Relaxed structures from a DFT study of these cases:
- the etch step (*Si)2(*SiF)SiF + F2(g) → (*Si)2SiF2 + *SiF2 (F2 breaking the Si-Si dimer bond; biaxially strained by -2%) on Si(100)-(2×1), with one F on each dimer atom
- the etch step F2(g) → F (on a further Si and a further Si) + F (on the site's neighbour Si), with the surface's Si-Si parted (the first reaction of F2 near the Si-Si dimer bond of (*Si)2(*SiF)SiF; biaxially strained by -2%) on Si(100)-(2×1), with one F on each dimer atom

They can include metastable forms, forms that only their symmetry keeps from distorting, and reference structures, such as a clean host or a free molecule. Many lattices were held, and may come from another functional. Learned potentials proposed many of the starting structures, and made any amorphous part.

A slab (8 F, 16 H and 56 Si atoms), relaxed in r2SCAN+rVV10 with the first 32 atoms held:
80
Lattice="10.6541 0 0 0 10.6541 0 0 0 22.5" pbc="T T F"
H 0.789 0.789 6.004
H 6.115 0.788 6
H 1.874 1.874 6.004
H 7.203 1.876 6
H 3.453 3.453 6.004
H 8.778 3.451 6
H 4.538 4.538 6.004
H 9.866 4.539 6
H 0.788 6.115 6
H 6.117 6.117 6.004
H 1.876 7.203 6
H 7.201 7.201 6.004
H 3.451 8.778 6
H 8.78 8.78 6.004
H 4.539 9.866 6
H 9.865 9.865 6.004
Si 0 0 6.927
Si 5.327 0 6.927
Si 2.663 2.663 6.927
Si 7.99 2.663 6.927
Si 0 5.327 6.927
Si 5.327 5.327 6.927
Si 2.663 7.99 6.927
Si 7.99 7.99 6.927
Si 3.995 1.332 8.286
Si 9.322 1.332 8.286
Si 1.332 3.995 8.286
Si 6.659 3.995 8.286
Si 3.995 6.659 8.286
Si 9.322 6.659 8.286
Si 1.332 9.322 8.286
Si 6.659 9.322 8.286
Si 7.973 0.018 9.664
Si 5.346 2.645 9.664
Si 10.636 2.682 9.664
Si 2.645 5.345 9.664
Si 8.01 5.308 9.664
Si 0.019 7.972 9.664
Si 5.309 8.009 9.664
Si 2.682 10.635 9.664
Si 1.333 1.332 10.978
Si 3.996 3.995 10.978
Si 6.66 6.659 10.977
Si 9.323 9.323 10.978
Si 6.66 1.332 11.1
Si 9.323 3.995 11.101
Si 1.333 6.658 11.1
Si 3.997 9.323 11.101
Si -0.001 0.001 12.326
Si 2.665 2.664 12.327
Si 5.328 5.328 12.325
Si 7.991 7.991 12.325
Si 5.329 0.001 12.506
Si 7.991 2.664 12.505
Si 0.001 5.327 12.506
Si 2.664 7.991 12.505
Si 9.37 1.285 13.802
Si 3.95 1.38 13.801
Si 1.38 3.948 13.802
Si 6.613 4.044 13.799
Si 4.044 6.613 13.8
Si 9.276 6.707 13.8
Si 6.708 9.276 13.801
Si 1.285 9.37 13.799
Si 2.186 0.478 15.032
Si 0.482 2.182 15.033
Si 4.85 3.145 15.032
Si 3.145 4.849 15.032
Si 7.513 5.807 15.033
Si 5.809 7.512 15.033
Si 10.177 8.47 15.033
Si 8.472 10.174 15.034
F 2.603 0.062 16.522
F 0.07 2.593 16.526
F 5.271 2.735 16.523
F 2.731 5.265 16.524
F 7.929 5.39 16.523
F 5.396 7.929 16.524
F 10.596 8.054 16.523
F 8.057 10.587 16.525

A slab (10 F, 16 H and 56 Si atoms), relaxed in r2SCAN+rVV10 with the first 32 atoms held:
82
Lattice="10.6541 0 0 0 10.6541 0 0 0 25" pbc="T T F"
H 0.789 0.789 6.004
H 6.115 0.788 6
H 1.874 1.874 6.004
H 7.203 1.876 6
H 3.453 3.453 6.004
H 8.778 3.451 6
H 4.538 4.538 6.004
H 9.866 4.539 6
H 0.788 6.115 6
H 6.117 6.117 6.004
H 1.876 7.203 6
H 7.201 7.201 6.004
H 3.451 8.778 6
H 8.78 8.78 6.004
H 4.539 9.866 6
H 9.865 9.865 6.004
Si 0 0 6.927
Si 5.327 0 6.927
Si 2.663 2.663 6.927
Si 7.99 2.663 6.927
Si 0 5.327 6.927
Si 5.327 5.327 6.927
Si 2.663 7.99 6.927
Si 7.99 7.99 6.927
Si 3.995 1.332 8.286
Si 9.322 1.332 8.286
Si 1.332 3.995 8.286
Si 6.659 3.995 8.286
Si 3.995 6.659 8.286
Si 9.322 6.659 8.286
Si 1.332 9.322 8.286
Si 6.659 9.322 8.286
Si 7.971 0.018 9.663
Si 5.346 2.644 9.663
Si 10.636 2.682 9.663
Si 2.645 5.345 9.663
Si 8.01 5.308 9.663
Si 0.019 7.971 9.663
Si 5.308 8.01 9.663
Si 2.683 10.636 9.664
Si 1.334 1.333 10.977
Si 3.995 3.995 10.976
Si 6.661 6.66 10.974
Si 9.323 9.322 10.975
Si 6.658 1.331 11.1
Si 9.324 3.995 11.101
Si 1.332 6.658 11.1
Si 3.996 9.323 11.101
Si 0.001 0 12.322
Si 2.665 2.664 12.329
Si 5.328 5.328 12.32
Si 7.991 7.991 12.326
Si 5.326 0.002 12.508
Si 7.99 2.663 12.504
Si 0.002 5.326 12.508
Si 2.664 7.989 12.504
Si 9.37 1.283 13.797
Si 3.948 1.381 13.807
Si 1.382 3.948 13.806
Si 6.609 4.043 13.795
Si 4.044 6.608 13.796
Si 9.276 6.706 13.801
Si 6.707 9.275 13.801
Si 1.284 9.37 13.797
Si 2.183 0.477 15.034
Si 0.476 2.183 15.034
Si 4.854 3.143 15.041
Si 3.144 4.851 15.042
Si 7.51 5.805 15.031
Si 5.806 7.509 15.032
Si 10.176 8.471 15.033
Si 8.472 10.175 15.033
F 2.592 0.051 16.525
F 0.048 2.593 16.524
F 5.317 2.715 16.514
F 2.715 5.309 16.516
F 7.923 5.388 16.522
F 5.392 7.921 16.524
F 10.596 8.057 16.523
F 8.059 10.594 16.524
F 2.693 2.644 17.777
F 3.455 3.456 18.627

A slab (10 F, 16 H and 56 Si atoms), relaxed in r2SCAN+rVV10 with the first 32 atoms held:
82
Lattice="10.6541 0 0 0 10.6541 0 0 0 25" pbc="T T F"
H 0.789 0.789 6.004
H 6.115 0.788 6
H 1.874 1.874 6.004
H 7.203 1.876 6
H 3.453 3.453 6.004
H 8.778 3.451 6
H 4.538 4.538 6.004
H 9.866 4.539 6
H 0.788 6.115 6
H 6.117 6.117 6.004
H 1.876 7.203 6
H 7.201 7.201 6.004
H 3.451 8.778 6
H 8.78 8.78 6.004
H 4.539 9.866 6
H 9.865 9.865 6.004
Si 0 0 6.927
Si 5.327 0 6.927
Si 2.663 2.663 6.927
Si 7.99 2.663 6.927
Si 0 5.327 6.927
Si 5.327 5.327 6.927
Si 2.663 7.99 6.927
Si 7.99 7.99 6.927
Si 3.995 1.332 8.286
Si 9.322 1.332 8.286
Si 1.332 3.995 8.286
Si 6.659 3.995 8.286
Si 3.995 6.659 8.286
Si 9.322 6.659 8.286
Si 1.332 9.322 8.286
Si 6.659 9.322 8.286
Si 7.974 0.019 9.66
Si 5.338 2.649 9.664
Si 10.632 2.687 9.667
Si 2.651 5.331 9.662
Si 8.008 5.311 9.667
Si 0.017 7.976 9.66
Si 5.313 8.005 9.667
Si 2.684 10.636 9.659
Si 1.345 1.343 10.973
Si 3.997 3.995 10.999
Si 6.65 6.647 10.99
Si 9.32 9.323 10.98
Si 6.668 1.343 11.085
Si 9.31 3.988 11.109
Si 1.329 6.648 11.076
Si 3.999 9.33 11.094
Si 0.003 0.024 12.314
Si 7.998 7.981 12.329
Si 2.679 2.636 12.356
Si 5.342 5.303 12.355
Si 5.351 0.004 12.489
Si 7.915 2.721 12.518
Si 10.651 5.333 12.493
Si 2.672 7.966 12.467
Si 1.222 9.287 13.741
Si 9.293 1.275 13.75
Si 4.047 1.419 13.821
Si 1.456 4.021 13.787
Si 4.054 6.627 13.791
Si 9.242 6.666 13.812
Si 6.714 9.272 13.798
Si 6.452 3.951 13.893
Si 2.512 0.113 14.951
Si 0.163 2.512 14.973
Si 7.462 5.731 15.007
Si 5.822 7.502 15.024
Si 10.137 8.43 15.043
Si 8.463 10.166 15.046
Si 3.181 4.921 15.108
Si 4.664 3.032 15.444
F 1.272 1.253 15.587
F 2.997 10.181 16.335
F 10.297 3.016 16.376
F 3.507 2.464 16.505
F 5.864 2.837 16.504
F 7.909 5.397 16.511
F 2.577 5.461 16.492
F 5.414 7.915 16.519
F 10.607 8.069 16.53
F 8.076 10.603 16.536

A slab (10 F, 16 H and 56 Si atoms), relaxed in r2SCAN+rVV10 with the first 32 atoms held:
82
Lattice="10.6541 0 0 0 10.6541 0 0 0 25" pbc="T T F"
H 0.789 0.789 6.004
H 6.115 0.788 6
H 1.874 1.874 6.004
H 7.203 1.876 6
H 3.453 3.453 6.004
H 8.778 3.451 6
H 4.538 4.538 6.004
H 9.866 4.539 6
H 0.788 6.115 6
H 6.117 6.117 6.004
H 1.876 7.203 6
H 7.201 7.201 6.004
H 3.451 8.778 6
H 8.78 8.78 6.004
H 4.539 9.866 6
H 9.865 9.865 6.004
Si 0 0 6.927
Si 5.327 0 6.927
Si 2.663 2.663 6.927
Si 7.99 2.663 6.927
Si 0 5.327 6.927
Si 5.327 5.327 6.927
Si 2.663 7.99 6.927
Si 7.99 7.99 6.927
Si 3.995 1.332 8.286
Si 9.322 1.332 8.286
Si 1.332 3.995 8.286
Si 6.659 3.995 8.286
Si 3.995 6.659 8.286
Si 9.322 6.659 8.286
Si 1.332 9.322 8.286
Si 6.659 9.322 8.286
Si 7.972 0.019 9.663
Si 5.347 2.644 9.663
Si 10.634 2.683 9.662
Si 2.647 5.345 9.663
Si 8.01 5.307 9.663
Si 0.019 7.972 9.663
Si 5.31 8.007 9.663
Si 2.682 10.635 9.663
Si 1.328 1.331 10.974
Si 3.999 3.996 10.976
Si 6.659 6.656 10.978
Si 9.323 9.323 10.975
Si 6.662 1.333 11.101
Si 9.32 3.993 11.101
Si 1.333 6.658 11.098
Si 3.997 9.321 11.097
Si 10.652 0 12.327
Si 2.66 2.665 12.318
Si 5.332 5.322 12.332
Si 7.992 7.99 12.324
Si 7.992 2.662 12.512
Si 0 5.327 12.502
Si 2.666 7.989 12.503
Si 5.332 10.651 12.501
Si 9.372 1.284 13.808
Si 3.946 1.375 13.785
Si 1.379 3.949 13.796
Si 6.615 4.038 13.815
Si 4.047 6.614 13.799
Si 9.276 6.706 13.797
Si 6.711 9.275 13.8
Si 1.285 9.367 13.796
Si 2.189 0.476 15.025
Si 0.489 2.183 15.031
Si 4.833 3.138 15.023
Si 3.144 4.85 15.026
Si 7.517 5.809 15.038
Si 5.812 7.512 15.034
Si 10.178 8.467 15.032
Si 8.473 10.172 15.04
F 2.613 0.06 16.513
F 0.096 2.6 16.527
F 5.195 2.708 16.526
F 2.75 5.255 16.526
F 7.946 5.414 16.53
F 5.401 7.927 16.526
F 10.6 8.05 16.52
F 8.06 10.575 16.534
F 7.394 2.716 17.682
F 8.593 2.799 18.407

A slab (10 F, 16 H and 56 Si atoms), relaxed in r2SCAN+rVV10 with the first 32 atoms held:
82
Lattice="10.6541 0 0 0 10.6541 0 0 0 25" pbc="T T F"
H 0.789 0.789 6.004
H 6.115 0.788 6
H 1.874 1.874 6.004
H 7.203 1.876 6
H 3.453 3.453 6.004
H 8.778 3.451 6
H 4.538 4.538 6.004
H 9.866 4.539 6
H 0.788 6.115 6
H 6.117 6.117 6.004
H 1.876 7.203 6
H 7.201 7.201 6.004
H 3.451 8.778 6
H 8.78 8.78 6.004
H 4.539 9.866 6
H 9.865 9.865 6.004
Si 0 0 6.927
Si 5.327 0 6.927
Si 2.663 2.663 6.927
Si 7.99 2.663 6.927
Si 0 5.327 6.927
Si 5.327 5.327 6.927
Si 2.663 7.99 6.927
Si 7.99 7.99 6.927
Si 3.995 1.332 8.286
Si 9.322 1.332 8.286
Si 1.332 3.995 8.286
Si 6.659 3.995 8.286
Si 3.995 6.659 8.286
Si 9.322 6.659 8.286
Si 1.332 9.322 8.286
Si 6.659 9.322 8.286
Si 7.972 0.019 9.663
Si 5.347 2.645 9.663
Si 10.636 2.682 9.663
Si 2.646 5.345 9.663
Si 8.011 5.305 9.662
Si 0.019 7.973 9.663
Si 5.309 8.009 9.662
Si 2.68 10.636 9.664
Si 1.33 1.333 10.979
Si 3.997 3.995 10.976
Si 6.659 6.656 10.973
Si 9.325 9.326 10.976
Si 6.661 1.333 11.101
Si 9.322 3.992 11.101
Si 1.333 6.658 11.098
Si 3.996 9.323 11.097
Si 10.65 0.006 12.333
Si 2.667 2.663 12.326
Si 5.33 5.326 12.326
Si 7.995 7.986 12.317
Si 5.327 0.001 12.501
Si 7.993 2.662 12.512
Si 0.003 5.324 12.502
Si 2.665 7.991 12.502
Si 9.367 1.287 13.82
Si 3.952 1.381 13.802
Si 1.382 3.947 13.8
Si 6.614 4.044 13.805
Si 4.044 6.611 13.799
Si 9.28 6.705 13.793
Si 6.707 9.27 13.785
Si 1.289 9.373 13.796
Si 2.189 0.479 15.034
Si 0.487 2.187 15.042
Si 4.85 3.145 15.038
Si 3.145 4.849 15.034
Si 7.516 5.812 15.029
Si 5.809 7.513 15.027
Si 10.183 8.468 15.025
Si 8.468 10.157 15.025
F 2.605 0.062 16.524
F 0.101 2.614 16.537
F 5.26 2.733 16.531
F 2.734 5.268 16.525
F 7.939 5.41 16.521
F 5.4 7.935 16.517
F 10.6 8.064 16.518
F 8.032 10.521 16.527
F 8.061 2.078 17.677
F 8.218 3.268 18.402

A slab (10 F, 16 H and 56 Si atoms), relaxed in r2SCAN+rVV10 with the first 32 atoms held:
82
Lattice="10.6541 0 0 0 10.6541 0 0 0 22.5" pbc="T T F"
H 0.789 0.789 6.004
H 6.115 0.788 6
H 1.874 1.874 6.004
H 7.203 1.876 6
H 3.453 3.453 6.004
H 8.778 3.451 6
H 4.538 4.538 6.004
H 9.866 4.539 6
H 0.788 6.115 6
H 6.117 6.117 6.004
H 1.876 7.203 6
H 7.201 7.201 6.004
H 3.451 8.778 6
H 8.78 8.78 6.004
H 4.539 9.866 6
H 9.865 9.865 6.004
Si 0 0 6.927
Si 5.327 0 6.927
Si 2.663 2.663 6.927
Si 7.99 2.663 6.927
Si 0 5.327 6.927
Si 5.327 5.327 6.927
Si 2.663 7.99 6.927
Si 7.99 7.99 6.927
Si 3.995 1.332 8.286
Si 9.322 1.332 8.286
Si 1.332 3.995 8.286
Si 6.659 3.995 8.286
Si 3.995 6.659 8.286
Si 9.322 6.659 8.286
Si 1.332 9.322 8.286
Si 6.659 9.322 8.286
Si 7.973 0.017 9.669
Si 5.351 2.639 9.663
Si 10.65 2.674 9.661
Si 7.995 5.316 9.66
Si 2.639 5.351 9.663
Si 0.017 7.973 9.668
Si 5.316 7.995 9.661
Si 2.675 10.65 9.661
Si 1.347 1.346 11.006
Si 3.995 3.995 10.963
Si 6.644 6.643 11.006
Si 9.322 9.321 10.988
Si 6.66 1.331 11.109
Si 9.322 3.995 11.061
Si 1.331 6.66 11.108
Si 3.996 9.323 11.062
Si 0.007 0.004 12.336
Si 7.985 7.983 12.336
Si 2.694 2.693 12.354
Si 5.297 5.296 12.355
Si 8.018 2.675 12.485
Si 10.627 5.315 12.482
Si 2.676 8.017 12.483
Si 5.316 10.628 12.485
Si 3.934 1.341 13.794
Si 9.365 1.282 13.806
Si 1.338 3.932 13.788
Si 6.652 4.058 13.793
Si 4.058 6.651 13.79
Si 9.281 6.705 13.806
Si 6.707 9.279 13.805
Si 1.285 9.363 13.806
Si 10.164 8.481 15.028
Si 8.483 10.161 15.028
Si 2.173 0.464 15.054
Si 0.466 2.171 15.053
Si 5.467 2.526 15.083
Si 2.529 5.459 15.075
Si 7.525 5.819 15.055
Si 5.817 7.526 15.054
F 6.55 1.44 15.55
F 1.45 6.537 15.566
F 4.902 3.096 16.446
F 3.117 4.869 16.419
F 2.612 0.051 16.538
F 0.056 2.611 16.537
F 7.937 5.381 16.539
F 5.377 7.941 16.537
F 10.437 8.208 16.58
F 8.212 10.432 16.581
